Relaxed surfaces of SiTe (Pnma)

Miller indices refer to the conventional cell with roughly a = 12.0 Å, b = 4.0 Å, c = 4.8 Å. A slab's termination, or an adsorbate's site, needn't be the most stable one. Unless it was free, the lattice is the bulk crystal's, which may come from another functional.

A (011) slab (16 Si and 16 Te atoms), relaxed in r2SCAN:
32
Lattice="6.2654 0 0 0 11.8514 0 0 0 25.4216" pbc="T T F"
Te 0.072 1.694 7.198
Te 3.205 4.232 7.198
Si 3.677 1.645 7.689
Si 0.544 4.281 7.689
Si 4.311 5.93 8.914
Si 1.179 11.847 8.914
Te 2.273 7.526 9.188
Te 5.405 10.252 9.188
Te 3.913 1.771 10.324
Te 0.78 4.154 10.324
Si 1.311 1.634 10.734
Si 4.443 4.292 10.734
Si 2.336 7.54 11.753
Si 5.469 10.238 11.753
Te 5.88 7.58 12.062
Te 2.747 10.197 12.062
Te 1.144 1.654 13.359
Te 4.277 4.271 13.359
Si 4.688 1.614 13.668
Si 1.555 4.312 13.668
Si 5.713 7.559 14.688
Si 2.581 10.218 14.688
Te 3.111 7.697 15.097
Te 6.244 10.08 15.097
Te 4.751 1.6 16.234
Te 1.619 4.326 16.234
Si 2.713 0.005 16.507
Si 5.845 5.921 16.507
Si 3.347 7.57 17.733
Si 0.214 10.207 17.733
Te 0.687 7.619 18.223
Te 3.819 10.158 18.223

A (100) slab (4 Si and 4 Te atoms), relaxed in r2SCAN:
8
Lattice="3.9452 0 0 0 4.8674 0 0 0 22.9053" pbc="T T F"
Si 0.986 0.242 7.167
Te 2.959 2.054 7.189
Te 0.986 4.498 9.742
Si 2.959 2.688 9.778
Si 0.986 2.179 13.127
Te 2.959 0.369 13.163
Te 0.986 2.813 15.716
Si 2.959 4.625 15.738
